Relaxed structures from a DFT study of SiF4 adsorbed on 4H-SiC(0001), with one OH on each top Si atom

They can include metastable forms and reference structures, such as a clean host or a free molecule. Learned potentials proposed many of the starting structures, and made any amorphous part.

A slab (C48F4H24O12Si49), relaxed in r2SCAN+rVV10 with the first 36 atoms held:
137
Lattice="10.6518 0 0 -5.3259 9.2248 0 0 0 28" pbc="T T F"
H 0 0 5
H 5.326 0 5
H 2.663 1.538 5
H 7.989 1.538 5
H 0 3.075 5
H 5.326 3.075 5
H -2.663 4.613 5
H 2.663 4.613 5
H 0 6.15 5
H 5.326 6.15 5
H -2.663 7.688 5
H 2.663 7.688 5
C 0 0 6.098
C 5.326 0 6.098
C 2.663 1.537 6.098
C 7.989 1.537 6.098
C 0 3.075 6.098
C 5.326 3.075 6.098
C -2.663 4.612 6.098
C 2.663 4.612 6.098
C 0 6.15 6.098
C 5.326 6.15 6.098
C -2.663 7.687 6.098
C 2.663 7.687 6.098
Si 3.551 0 6.729
Si 8.877 0 6.729
Si 0.888 1.537 6.729
Si 6.213 1.537 6.729
Si -1.775 3.075 6.729
Si 3.551 3.075 6.729
Si 0.888 4.612 6.729
Si 6.213 4.612 6.729
Si -1.775 6.15 6.729
Si 3.551 6.15 6.729
Si -4.438 7.687 6.729
Si 0.888 7.687 6.729
C 3.551 0.001 8.617
C 8.877 0.001 8.617
C 0.888 1.536 8.617
C 6.214 1.536 8.617
C -1.775 3.076 8.617
C 3.551 3.076 8.617
C 0.888 4.611 8.617
C 6.213 4.611 8.617
C -1.775 6.151 8.617
C 3.551 6.151 8.617
C -4.438 7.686 8.617
C 0.888 7.687 8.617
Si 2.664 1.539 9.247
Si 7.989 1.539 9.246
Si 0 3.073 9.245
Si 5.326 3.073 9.247
Si -2.663 4.614 9.245
Si 2.663 4.614 9.246
Si 0 6.148 9.246
Si 5.326 6.148 9.246
Si -2.663 7.689 9.246
Si 2.663 7.689 9.246
Si -5.326 9.223 9.246
Si 0 9.224 9.248
C 2.664 1.542 11.13
C 7.989 1.541 11.129
C 0 3.07 11.128
C 5.326 3.07 11.131
C -2.663 4.617 11.128
C 2.663 4.617 11.129
C 0 6.146 11.129
C 5.326 6.146 11.129
C -2.662 7.691 11.129
C 2.663 7.692 11.13
C -0.001 9.222 11.132
C 5.326 9.22 11.128
Si 1.775 0.006 11.763
Si 7.101 0.007 11.766
Si 4.438 1.532 11.77
Si 9.764 1.531 11.763
Si 1.776 3.082 11.762
Si 7.103 3.081 11.762
Si -0.887 4.606 11.763
Si 4.438 4.606 11.764
Si -3.551 6.155 11.762
Si 1.776 6.156 11.764
Si -0.887 7.681 11.765
Si 4.438 7.681 11.764
C 1.781 0.015 13.653
C 7.105 0.017 13.659
C 4.442 1.523 13.668
C 9.77 1.52 13.654
C 1.781 3.092 13.652
C 7.109 3.091 13.651
C -0.882 4.596 13.654
C 4.444 4.597 13.656
C -3.546 6.165 13.653
C 1.781 6.167 13.657
C -0.881 7.671 13.656
C 4.443 7.671 13.655
Si 2.67 1.556 14.267
Si 8.002 1.558 14.265
Si 0.012 3.056 14.26
Si 5.342 3.06 14.265
Si -2.65 4.631 14.263
Si 2.676 4.631 14.263
Si 0.012 6.13 14.265
Si 5.338 6.132 14.264
Si -2.651 7.704 14.26
Si 2.675 7.707 14.266
Si -5.313 9.205 14.264
Si 0.011 9.205 14.273
O 2.705 1.641 15.921
O 8.107 1.636 15.913
O 0.127 2.979 15.909
O 5.491 3.011 15.908
O -2.541 4.708 15.911
O 2.784 4.702 15.913
O 0.117 6.054 15.913
O 5.44 6.065 15.913
O -2.543 7.774 15.905
O 2.779 7.783 15.914
O -5.213 9.133 15.913
O 0.11 9.128 15.922
H 1.878 2.032 16.258
H 7.314 2.019 16.321
H -0.661 2.606 16.333
H 1.982 5.059 16.329
H 7.307 5.056 16.327
H -0.685 5.699 16.327
H 4.637 5.713 16.327
H -3.336 8.134 16.331
H 1.981 8.15 16.326
H -0.675 8.737 16.338
H 4.639 8.77 16.324
H 4.697 2.759 16.398
F 4.105 2.445 18.393
F -1.85 9.18 18.365
F 1.638 1.747 18.533
Si 3.103 1.366 18.916
F 3.206 1.328 20.473

A slab (C48F4H24O12Si49), relaxed in r2SCAN+rVV10 with the first 36 atoms held:
137
Lattice="10.6518 0 0 -5.3259 9.2248 0 0 0 28" pbc="T T F"
H 0 0 5
H 5.326 0 5
H 2.663 1.538 5
H 7.989 1.538 5
H 0 3.075 5
H 5.326 3.075 5
H -2.663 4.613 5
H 2.663 4.613 5
H 0 6.15 5
H 5.326 6.15 5
H -2.663 7.688 5
H 2.663 7.688 5
C 0 0 6.098
C 5.326 0 6.098
C 2.663 1.537 6.098
C 7.989 1.537 6.098
C 0 3.075 6.098
C 5.326 3.075 6.098
C -2.663 4.612 6.098
C 2.663 4.612 6.098
C 0 6.15 6.098
C 5.326 6.15 6.098
C -2.663 7.687 6.098
C 2.663 7.687 6.098
Si 3.551 0 6.729
Si 8.877 0 6.729
Si 0.888 1.537 6.729
Si 6.213 1.537 6.729
Si -1.775 3.075 6.729
Si 3.551 3.075 6.729
Si 0.888 4.612 6.729
Si 6.213 4.612 6.729
Si -1.775 6.15 6.729
Si 3.551 6.15 6.729
Si -4.438 7.687 6.729
Si 0.888 7.687 6.729
C 3.551 0.001 8.617
C 8.877 0.001 8.617
C 0.888 1.536 8.617
C 6.214 1.536 8.617
C -1.775 3.076 8.617
C 3.551 3.076 8.617
C 0.888 4.611 8.617
C 6.214 4.611 8.617
C -1.775 6.15 8.617
C 3.551 6.151 8.617
C -4.438 7.686 8.617
C 0.888 7.686 8.617
Si 2.663 1.539 9.246
Si 7.989 1.54 9.247
Si 0 3.074 9.246
Si 5.327 3.073 9.247
Si -2.663 4.613 9.247
Si 2.663 4.614 9.246
Si 0 6.148 9.246
Si 5.326 6.148 9.246
Si -2.663 7.689 9.246
Si 2.663 7.689 9.246
Si -5.325 9.223 9.245
Si 0 9.223 9.246
C 2.663 1.542 11.128
C 7.989 1.542 11.131
C 0.001 3.071 11.129
C 5.327 3.07 11.13
C -2.663 4.615 11.132
C 2.663 4.617 11.128
C 0 6.145 11.13
C 5.327 6.146 11.129
C -2.662 7.691 11.129
C 2.663 7.691 11.129
C 0.001 9.22 11.129
C 5.327 9.22 11.128
Si 1.776 0.006 11.763
Si 7.102 0.006 11.764
Si 4.439 1.531 11.763
Si 9.766 1.531 11.762
Si 1.776 3.082 11.763
Si 7.101 3.081 11.769
Si -0.888 4.606 11.766
Si 4.439 4.606 11.763
Si -3.55 6.156 11.765
Si 1.775 6.156 11.763
Si -0.887 7.681 11.764
Si 4.438 7.682 11.763
C 1.781 0.016 13.654
C 7.107 0.016 13.656
C 4.444 1.52 13.653
C 9.772 1.521 13.651
C 1.782 3.092 13.654
C 7.106 3.09 13.668
C -0.883 4.595 13.658
C 4.444 4.597 13.653
C -3.544 6.166 13.656
C 1.78 6.166 13.655
C -0.881 7.67 13.657
C 4.443 7.672 13.653
Si 2.675 1.556 14.26
Si 8.006 1.552 14.265
Si 0.014 3.055 14.265
Si 5.334 3.056 14.267
Si -2.652 4.632 14.273
Si 2.676 4.632 14.265
Si 0.012 6.13 14.265
Si 5.338 6.132 14.261
Si -2.65 7.707 14.265
Si 2.675 7.705 14.264
Si -5.313 9.206 14.263
Si 0.013 9.206 14.264
O 2.79 1.633 15.909
O 8.154 1.601 15.907
O 0.118 2.977 15.913
O 5.371 2.971 15.921
O -2.551 4.709 15.921
O 2.776 4.705 15.913
O 0.116 6.054 15.914
O 5.446 6.063 15.906
O -2.546 7.783 15.913
O 2.777 7.772 15.913
O -5.204 9.13 15.911
O 0.121 9.135 15.913
H 2.001 2.007 16.332
H -0.674 2.593 16.321
H 4.544 2.58 16.26
H 1.976 5.069 16.324
H 7.317 5.099 16.339
H -0.682 5.686 16.325
H 4.653 5.703 16.331
H -3.348 8.139 16.326
H 1.974 8.124 16.327
H -0.68 8.777 16.328
H 4.645 8.78 16.327
H 7.359 1.853 16.396
F 6.776 2.162 18.396
F 6.165 4.656 18.365
F 4.315 2.879 18.543
Si 5.783 3.25 18.92
F 5.893 3.292 20.477

A slab (C48F4H24O12Si49), relaxed in r2SCAN+rVV10 with the first 36 atoms held:
137
Lattice="10.6518 0 0 -5.3259 9.2248 0 0 0 28" pbc="T T F"
H 0 0 5
H 5.326 0 5
H 2.663 1.538 5
H 7.989 1.538 5
H 0 3.075 5
H 5.326 3.075 5
H -2.663 4.613 5
H 2.663 4.613 5
H 0 6.15 5
H 5.326 6.15 5
H -2.663 7.688 5
H 2.663 7.688 5
C 0 0 6.098
C 5.326 0 6.098
C 2.663 1.537 6.098
C 7.989 1.537 6.098
C 0 3.075 6.098
C 5.326 3.075 6.098
C -2.663 4.612 6.098
C 2.663 4.612 6.098
C 0 6.15 6.098
C 5.326 6.15 6.098
C -2.663 7.687 6.098
C 2.663 7.687 6.098
Si 3.551 0 6.729
Si 8.877 0 6.729
Si 0.888 1.537 6.729
Si 6.213 1.537 6.729
Si -1.775 3.075 6.729
Si 3.551 3.075 6.729
Si 0.888 4.612 6.729
Si 6.213 4.612 6.729
Si -1.775 6.15 6.729
Si 3.551 6.15 6.729
Si -4.438 7.687 6.729
Si 0.888 7.687 6.729
C 3.551 0.001 8.617
C 8.877 0.001 8.617
C 0.888 1.537 8.617
C 6.214 1.536 8.617
C -1.775 3.076 8.617
C 3.551 3.076 8.617
C 0.888 4.611 8.617
C 6.214 4.611 8.617
C -1.775 6.151 8.617
C 3.551 6.151 8.617
C -4.438 7.686 8.617
C 0.888 7.686 8.617
Si 2.663 1.539 9.246
Si 7.989 1.539 9.246
Si 0 3.074 9.247
Si 5.326 3.073 9.246
Si -2.662 4.614 9.246
Si 2.663 4.614 9.246
Si 0 6.148 9.247
Si 5.326 6.148 9.245
Si -2.663 7.689 9.246
Si 2.663 7.689 9.245
Si -5.325 9.223 9.246
Si 0 9.223 9.246
C 2.663 1.542 11.13
C 7.99 1.541 11.129
C 0 3.072 11.132
C 5.326 3.07 11.128
C -2.662 4.617 11.13
C 2.664 4.616 11.128
C 0 6.145 11.131
C 5.326 6.145 11.128
C -2.662 7.692 11.129
C 2.664 7.691 11.128
C 0 9.22 11.128
C 5.327 9.22 11.129
Si 1.776 0.006 11.764
Si 7.101 0.005 11.762
Si 4.438 1.531 11.763
Si 9.765 1.531 11.765
Si 1.775 3.081 11.766
Si 7.101 3.08 11.763
Si -0.888 4.606 11.769
Si 4.439 4.606 11.763
Si -3.55 6.156 11.763
Si 1.777 6.155 11.762
Si -0.887 7.681 11.764
Si 4.439 7.681 11.763
C 1.782 0.017 13.656
C 7.106 0.015 13.653
C 4.444 1.521 13.654
C 9.771 1.521 13.656
C 1.78 3.092 13.658
C 7.107 3.09 13.653
C -0.883 4.597 13.668
C 4.445 4.595 13.654
C -3.545 6.167 13.653
C 1.783 6.166 13.651
C -0.882 7.671 13.655
C 4.444 7.671 13.654
Si 2.675 1.557 14.265
Si 8.001 1.554 14.26
Si 0.011 3.054 14.272
Si 5.339 3.055 14.264
Si -2.655 4.63 14.267
Si 2.677 4.632 14.264
Si 0.017 6.135 14.265
Si 5.338 6.131 14.26
Si -2.65 7.706 14.263
Si 2.676 7.706 14.263
Si -5.313 9.205 14.265
Si 0.012 9.207 14.264
O 2.779 1.633 15.914
O 8.108 1.623 15.906
O 0.113 2.978 15.921
O 5.439 2.982 15.913
O -2.618 4.714 15.921
O 2.781 4.71 15.912
O 0.165 6.086 15.907
O 5.452 6.054 15.909
O -2.542 7.777 15.913
O 2.785 7.783 15.91
O -5.209 9.129 15.913
O 0.115 9.14 15.913
H 1.982 2.002 16.325
H 7.314 1.983 16.33
H -0.67 2.587 16.339
H 4.639 2.618 16.323
H 1.989 5.093 16.321
H 7.208 5.105 16.26
H 4.664 5.679 16.332
H -3.343 8.135 16.328
H 1.982 8.133 16.327
H -0.688 8.787 16.327
H 4.64 8.773 16.326
H -0.63 5.835 16.397
F 8.847 3.026 18.365
F -1.214 5.524 18.395
F 6.983 4.787 18.544
Si -2.198 4.429 18.92
F -2.086 4.388 20.477

A slab (C48F4H24O12Si49), relaxed in r2SCAN+rVV10 with the first 36 atoms held:
137
Lattice="10.6518 0 0 -5.3259 9.2248 0 0 0 28" pbc="T T F"
H 0 0 5
H 5.326 0 5
H 2.663 1.538 5
H 7.989 1.538 5
H 0 3.075 5
H 5.326 3.075 5
H -2.663 4.613 5
H 2.663 4.613 5
H 0 6.15 5
H 5.326 6.15 5
H -2.663 7.688 5
H 2.663 7.688 5
C 0 0 6.098
C 5.326 0 6.098
C 2.663 1.537 6.098
C 7.989 1.537 6.098
C 0 3.075 6.098
C 5.326 3.075 6.098
C -2.663 4.612 6.098
C 2.663 4.612 6.098
C 0 6.15 6.098
C 5.326 6.15 6.098
C -2.663 7.687 6.098
C 2.663 7.687 6.098
Si 3.551 0 6.729
Si 8.877 0 6.729
Si 0.888 1.537 6.729
Si 6.213 1.537 6.729
Si -1.775 3.075 6.729
Si 3.551 3.075 6.729
Si 0.888 4.612 6.729
Si 6.213 4.612 6.729
Si -1.775 6.15 6.729
Si 3.551 6.15 6.729
Si -4.438 7.687 6.729
Si 0.888 7.687 6.729
C 3.551 0.001 8.617
C 8.877 0.001 8.617
C 0.888 1.536 8.617
C 6.214 1.536 8.617
C -1.775 3.076 8.617
C 3.551 3.076 8.617
C 0.888 4.611 8.617
C 6.214 4.611 8.617
C -1.775 6.151 8.617
C 3.551 6.151 8.617
C -4.438 7.686 8.617
C 0.888 7.686 8.617
Si 2.663 1.539 9.246
Si 7.989 1.539 9.246
Si 0 3.074 9.246
Si 5.326 3.073 9.246
Si -2.663 4.613 9.246
Si 2.663 4.614 9.246
Si 0 6.147 9.247
Si 5.326 6.148 9.245
Si -2.662 7.689 9.246
Si 2.663 7.689 9.246
Si -5.325 9.223 9.245
Si 0 9.223 9.246
C 2.663 1.542 11.129
C 7.989 1.541 11.128
C 0 3.071 11.13
C 5.326 3.07 11.129
C -2.663 4.616 11.129
C 2.663 4.617 11.129
C 0 6.144 11.131
C 5.326 6.145 11.128
C -2.662 7.692 11.129
C 2.663 7.691 11.129
C 0 9.22 11.13
C 5.327 9.22 11.128
Si 1.776 0.006 11.764
Si 7.102 0.006 11.764
Si 4.438 1.53 11.764
Si 9.765 1.53 11.762
Si 1.776 3.081 11.764
Si 7.101 3.08 11.763
Si -0.888 4.605 11.767
Si 4.439 4.606 11.763
Si -3.55 6.156 11.761
Si 1.776 6.156 11.764
Si -0.887 7.68 11.765
Si 4.438 7.681 11.762
C 1.781 0.016 13.655
C 7.107 0.017 13.656
C 4.444 1.519 13.655
C 9.771 1.519 13.652
C 1.782 3.092 13.655
C 7.106 3.089 13.654
C -0.885 4.594 13.663
C 4.444 4.595 13.654
C -3.545 6.167 13.651
C 1.781 6.166 13.655
C -0.881 7.669 13.658
C 4.443 7.67 13.654
Si 2.675 1.556 14.265
Si 8.003 1.557 14.263
Si 0.014 3.052 14.264
Si 5.337 3.054 14.266
Si -2.657 4.63 14.263
Si 2.677 4.632 14.265
Si 0.013 6.129 14.269
Si 5.337 6.131 14.258
Si -2.651 7.706 14.264
Si 2.675 7.706 14.264
Si -5.314 9.204 14.264
Si 0.013 9.205 14.266
O 2.779 1.631 15.913
O 8.127 1.637 15.909
O 0.117 2.972 15.912
O 5.435 2.983 15.913
O -2.616 4.725 15.918
O 2.783 4.707 15.913
O 0.134 6.053 15.916
O 5.453 6.061 15.907
O -2.547 7.774 15.913
O 2.781 7.783 15.913
O -5.213 9.129 15.912
O 0.118 9.13 15.914
H 7.248 5.194 16.25
H 1.982 2.002 16.324
H -0.665 2.568 16.319
H 4.642 2.606 16.324
H 1.987 5.076 16.326
H 4.67 5.679 16.332
H -3.347 8.13 16.331
H 1.982 8.146 16.326
H -0.68 8.769 16.328
H 4.64 8.761 16.321
H 7.343 1.998 16.35
H -0.638 5.665 16.354
F 7.455 2.972 18.416
F -1.057 4.39 18.398
F 7.296 5.527 18.533
Si 8.135 4.276 18.939
F 8.195 4.208 20.497
